Relaxed structures: Cmcm CaTi2O4(021) on Imma BaAg2(011)

4 cells of CaTi2O4(021) on 5 of BaAg2(011), with [100] along [11-1]; the film is strained by +3.0% and +1.6% in the plane and −1.6% along its normal. The learned potential PET-MAD placed the film on the substrate, for up to three pairs of terminations. DFT then relaxed up to 6 Å on each side of the interface, with the rest of the substrate held and the rest of the film rigid, and the same atoms of each slab alone.

The interface (40 Ag, 20 Ba, 24 Ca, 96 O and 48 Ti atoms), relaxed in r2SCAN+rVV10:
228
Lattice="2.4748 5.7813 0 -19.7982 11.5626 0 0 0 38.4" pbc="T T F"
Ba 0.002 2.184 7.644
Ba -12.372 7.965 7.644
Ba -7.423 7.965 7.644
Ba -2.473 7.965 7.644
Ba -14.847 13.747 7.644
Ag -4.946 5.672 8.079
Ag 0.004 5.672 8.079
Ag -17.32 11.453 8.079
Ag -12.37 11.453 8.079
Ag -7.42 11.453 8.079
Ag -7.42 4.563 8.696
Ag -2.47 4.563 8.696
Ag -14.844 10.345 8.696
Ag -9.895 10.345 8.696
Ag -17.319 16.126 8.696
Ag -2.471 2.035 10.003
Ag -9.896 7.817 10.003
Ag -4.946 7.817 10.003
Ag -17.32 13.598 10.003
Ag -12.37 13.598 10.003
Ag 0.003 0.983 10.983
Ag -7.421 6.764 10.983
Ag -2.472 6.764 10.983
Ag -14.846 12.546 10.983
Ag -9.896 12.546 10.983
Ba -4.952 4.423 11.102
Ba -0.002 4.423 11.102
Ba -17.326 10.204 11.102
Ba -12.376 10.204 11.102
Ba -7.427 10.204 11.102
Ba -9.842 7.721 13.337
Ba -12.43 13.556 13.339
Ag -9.875 11.221 13.439
Ba -4.93 7.673 13.533
Ag -14.867 11.228 13.529
Ba -2.484 1.831 13.614
Ag -7.415 5.381 13.621
Ba -17.413 13.44 13.56
Ag -17.34 16.839 13.585
Ag -2.518 5.292 13.683
Ag -12.359 10.163 14.316
Ag -7.45 10.161 14.493
Ag -17.247 10.123 14.599
Ag -5.062 4.189 14.719
Ag -0.026 4.182 14.689
Ag -12.36 7.577 15.494
Ag -7.59 7.558 15.779
Ag -2.567 7.294 15.937
Ag -14.799 13.369 15.866
Ag -12.315 12.369 16.332
Ag 0.046 1.829 16.373
Ba -10.041 10.043 16.526
Ag -5.191 6.368 16.593
Ag 0.051 6.116 16.727
Ag -10.089 6.625 16.658
Ag -17.14 12.153 16.707
Ba -14.405 9.877 16.822
Ba -17 15.576 17.027
Ba -5.555 10.063 17.167
Ba -2.83 3.911 17.304
O -13.701 11.376 18.991
O -12.41 14.372 19.068
O -4.591 2.729 19.208
O -3.34 5.489 19.293
Ca -0.771 1.089 19.417
Ca -14.469 13.469 19.378
Ca -4.141 7.553 19.532
O -7.736 5.617 19.586
Ca -11.062 6.983 19.62
O -6.502 8.618 19.566
O -18.002 11.525 19.649
O -16.728 14.473 19.576
O -1.903 3.121 19.733
Ca 0.173 4.098 19.663
Ca -5.444 4.741 19.718
O -11.999 9.102 19.721
Ca -15.745 10.617 19.739
O -10.793 11.929 19.731
O -0.593 6.215 19.847
Ca -9.826 9.886 19.954
Ti -12.538 10.972 20.285
Ti -13.744 8.075 20.356
Ti -3.402 2.155 20.463
Ti -7.299 7.231 20.646
Ti -2.304 5.122 20.748
Ti -6.075 10.104 20.743
Ti -17.406 13.046 20.739
Ti -16.172 15.905 20.794
O -9.211 7.903 20.9
O -7.961 10.859 20.931
O 0.555 2.216 20.961
O 1.796 5.115 20.972
O -5.531 6.487 21.142
O -4.303 9.308 21.155
O -15.621 12.332 21.159
O -14.412 15.113 21.175
O -13.876 9.855 21.48
O -12.607 12.698 21.482
O -3.829 3.974 21.645
O -2.543 6.979 21.619
O -0.803 4.471 22.097
O -11.759 7.295 22.127
O -2.007 1.595 22.175
O -8.184 5.796 22.174
O -6.95 8.686 22.158
O -10.48 10.155 22.18
O -18.212 11.639 22.223
O -16.989 14.53 22.211
Ti -0.285 0.865 22.406
Ti 0.983 3.736 22.448
Ti -4.184 5.902 22.4
Ti -10.051 6.591 22.372
Ti -2.988 8.786 22.439
Ti -14.191 11.707 22.358
Ti -12.953 14.549 22.355
Ti -8.765 9.454 22.48
O -5.74 4.799 23.44
O -15.668 10.605 23.433
O -14.438 13.488 23.449
O -4.489 7.738 23.45
Ca -12.024 9.103 23.577
Ca -10.782 11.989 23.568
O 0.509 2.221 23.737
Ca -2.16 3.342 23.666
O 1.743 5.13 23.734
Ca -0.903 6.235 23.664
Ca -6.79 6.928 23.745
O -9.267 7.941 23.736
O -8.018 10.861 23.734
Ca -5.575 9.836 23.785
Ca -16.726 12.726 23.752
Ca -15.468 15.615 23.764
O -3.185 5.465 24.046
O -13.099 11.233 23.966
O -11.864 14.116 23.967
O -1.95 8.341 24.064
Ti -0.078 0.764 25.046
Ti 1.16 3.655 25.046
Ti -9.977 6.545 25.046
Ti -8.739 9.436 25.046
Ti -4.721 4.384 25.077
Ti -3.483 7.275 25.077
Ti -14.62 10.166 25.077
Ti -13.382 13.056 25.077
O -1.932 1.556 25.25
O -0.695 4.447 25.25
O -11.831 7.338 25.25
O -10.594 10.228 25.25
O -8.139 5.795 25.321
O -6.902 8.686 25.321
O -18.038 11.577 25.321
O -16.801 14.467 25.321
O -5.135 6.263 25.862
O -3.898 9.154 25.862
O -15.034 12.044 25.862
O -13.797 14.935 25.862
O -3.347 3.825 26.393
O -2.11 6.716 26.393
O -13.246 9.607 26.393
O -12.009 12.497 26.393
O 0.329 2.304 26.473
O 1.567 5.194 26.473
O -9.57 8.085 26.473
O -8.332 10.976 26.473
Ti -1.508 3.078 26.699
Ti -6.789 5.253 26.67
Ti -0.271 5.968 26.699
Ti -5.552 8.144 26.67
Ti -11.408 8.859 26.699
Ti -16.688 11.035 26.67
Ti -10.17 11.75 26.699
Ti -15.451 13.925 26.67
O -7.079 7.074 27.711
O -5.841 9.964 27.711
O -16.978 12.855 27.711
O -15.741 15.746 27.711
Ca -3.556 5.612 27.869
Ca -2.319 8.503 27.869
Ca -13.455 11.394 27.869
Ca -12.218 14.284 27.869
Ca -9.378 6.309 28.003
Ca -8.14 9.199 28.003
Ca -19.277 12.09 28.003
Ca -18.04 14.98 28.003
O -1.994 1.572 28.061
O -0.757 4.463 28.061
O -11.893 7.354 28.061
O -10.656 10.244 28.061
O -5.787 4.825 28.276
O -4.549 7.716 28.276
O -15.686 10.607 28.276
O -14.448 13.497 28.276
Ti -6.041 6.628 29.427
Ti -4.804 9.518 29.427
Ti -15.94 12.409 29.427
Ti -14.703 15.3 29.427
Ti -1.381 3.011 29.492
O -3.265 3.808 29.468
Ti -0.143 5.902 29.492
O -2.027 6.698 29.468
Ti -11.28 8.793 29.492
O -13.164 9.589 29.468
Ti -10.042 11.683 29.492
O -11.927 12.48 29.468
O 0.495 2.243 29.621
O 1.732 5.134 29.621
O -9.405 8.025 29.621
O -8.167 10.915 29.621
O -7.64 5.598 30.264
O -6.403 8.489 30.264
O -17.539 11.379 30.264
O -16.302 14.27 30.264
O -4.56 6.032 30.485
O -3.323 8.923 30.485
O -14.459 11.814 30.485
O -13.222 14.704 30.485
O -2.293 1.692 30.7
Ti -4.128 2.473 30.69
O -1.056 4.582 30.7
Ti -2.891 5.364 30.69
O -12.192 7.473 30.7
Ti -14.027 8.255 30.69
O -10.955 10.364 30.7
Ti -12.79 11.145 30.69
Ti -8.067 7.484 30.769
Ti -6.83 10.374 30.769
Ti -17.966 13.265 30.769
Ti -16.729 16.156 30.769

The strained slab of Cmcm CaTi2O4(021) alone (24 Ca, 96 O and 48 Ti atoms), relaxed in r2SCAN+rVV10:
168
Lattice="2.4748 5.7813 0 -19.7982 11.5626 0 0 0 25.6" pbc="T T F"
O -3.757 5.663 6.906
O -2.519 8.553 6.906
O -13.652 11.444 6.908
O -12.415 14.334 6.908
Ca -5.736 4.79 7.47
O -7.941 5.698 7.459
Ca -4.499 7.681 7.469
O -6.703 8.589 7.459
Ca -15.632 10.572 7.47
O -17.837 11.48 7.459
Ca -14.395 13.462 7.47
O -16.599 14.37 7.459
O -2.108 3.286 7.588
O -0.87 6.177 7.588
O -12.005 9.067 7.588
O -10.767 11.958 7.588
Ca -1.235 1.224 7.704
Ca 0.001 4.115 7.703
Ca -11.133 7.005 7.702
Ca -9.896 9.896 7.702
Ti -3.866 2.305 8.17
Ti -2.629 5.196 8.171
Ti -13.762 8.085 8.173
Ti -12.525 10.976 8.173
Ti -7.463 7.215 8.575
Ti -6.225 10.106 8.575
Ti -17.358 13 8.574
Ti -16.121 15.891 8.574
O 0.586 2.175 8.772
O 1.823 5.065 8.772
O -9.314 7.956 8.773
O -8.077 10.847 8.773
O -5.703 6.473 9.029
O -4.466 9.363 9.029
O -15.6 12.254 9.029
O -14.363 15.145 9.028
O -3.967 4.05 9.338
O -2.73 6.941 9.338
O -13.864 9.831 9.34
O -12.627 12.722 9.34
O -1.908 1.51 9.994
O -0.671 4.401 9.994
O -8.281 5.819 10.04
O -11.808 7.292 9.993
O -7.044 8.71 10.04
O -10.571 10.183 9.993
O -18.179 11.599 10.04
O -16.942 14.489 10.04
Ti -4.289 5.892 10.225
Ti -3.052 8.783 10.225
Ti -14.187 11.674 10.225
Ti -12.95 14.565 10.225
Ti -0.2 0.801 10.309
Ti 1.038 3.692 10.308
Ti -10.1 6.583 10.309
Ti -8.863 9.474 10.308
O -5.777 4.807 11.297
O -4.539 7.698 11.298
O -15.675 10.588 11.297
O -14.438 13.479 11.298
Ca -2.148 3.313 11.438
Ca -0.911 6.204 11.439
Ca -12.047 9.094 11.439
Ca -10.81 11.985 11.44
O 0.573 2.179 11.593
O 1.811 5.069 11.593
Ca -6.825 6.926 11.608
O -9.327 7.96 11.592
Ca -5.588 9.817 11.608
O -8.089 10.851 11.593
Ca -16.724 12.707 11.608
Ca -15.486 15.598 11.608
O -3.205 5.435 11.831
O -1.968 8.325 11.831
O -13.104 11.216 11.831
O -11.867 14.107 11.831
Ti -0.091 0.747 12.893
Ti 1.146 3.638 12.893
Ti -4.734 4.367 12.924
Ti -9.99 6.528 12.893
Ti -3.497 7.258 12.924
Ti -8.753 9.419 12.893
Ti -14.633 10.148 12.924
Ti -13.396 13.039 12.924
O -1.946 1.539 13.097
O -0.709 4.43 13.097
O -11.845 7.32 13.097
O -10.608 10.211 13.097
O -8.153 5.778 13.169
O -6.915 8.669 13.169
O -18.052 11.559 13.169
O -16.814 14.45 13.169
O -5.149 6.246 13.709
O -3.912 9.137 13.709
O -15.048 12.027 13.709
O -13.811 14.918 13.709
O -3.361 3.808 14.24
O -2.124 6.699 14.24
O -13.26 9.589 14.24
O -12.023 12.48 14.24
O 0.316 2.287 14.32
O 1.553 5.177 14.32
O -9.584 8.068 14.32
O -8.346 10.959 14.32
Ti -1.522 3.06 14.546
Ti -6.803 5.236 14.517
Ti -0.285 5.951 14.546
Ti -5.566 8.127 14.517
Ti -11.421 8.842 14.546
Ti -16.702 11.017 14.517
Ti -10.184 11.732 14.546
Ti -15.465 13.908 14.517
O -7.092 7.056 15.558
O -5.855 9.947 15.558
O -16.991 12.838 15.558
O -15.754 15.728 15.558
Ca -3.57 5.595 15.716
Ca -2.333 8.486 15.716
Ca -13.469 11.377 15.716
Ca -12.232 14.267 15.716
Ca -9.392 6.291 15.85
Ca -8.154 9.182 15.85
Ca -19.291 12.072 15.85
Ca -18.053 14.963 15.85
O -2.008 1.555 15.908
O -0.771 4.446 15.908
O -11.907 7.336 15.908
O -10.67 10.227 15.908
O -5.8 4.808 16.124
O -4.563 7.699 16.124
O -15.699 10.589 16.124
O -14.462 13.48 16.124
Ti -1.394 2.994 17.339
O -3.279 3.79 17.315
Ti -0.157 5.885 17.339
Ti -6.055 6.611 17.274
O -2.041 6.681 17.315
Ti -11.293 8.775 17.339
Ti -4.817 9.501 17.274
O -13.178 9.572 17.315
Ti -10.056 11.666 17.339
Ti -15.954 12.392 17.274
O -11.94 12.462 17.315
Ti -14.717 15.283 17.274
O 0.481 2.226 17.468
O 1.718 5.117 17.468
O -9.418 8.007 17.468
O -8.181 10.898 17.468
O -7.654 5.581 18.111
O -6.417 8.471 18.111
O -17.553 11.362 18.111
O -16.316 14.253 18.111
O -4.574 6.015 18.332
O -3.336 8.906 18.332
O -14.473 11.796 18.332
O -13.236 14.687 18.332
O -2.307 1.675 18.547
Ti -4.142 2.456 18.537
O -1.07 4.565 18.547
Ti -2.904 5.347 18.537
O -12.206 7.456 18.547
Ti -14.041 8.237 18.537
O -10.969 10.347 18.547
Ti -12.803 11.128 18.537
Ti -8.081 7.467 18.616
Ti -6.843 10.357 18.616
Ti -17.98 13.248 18.616
Ti -16.742 16.139 18.616
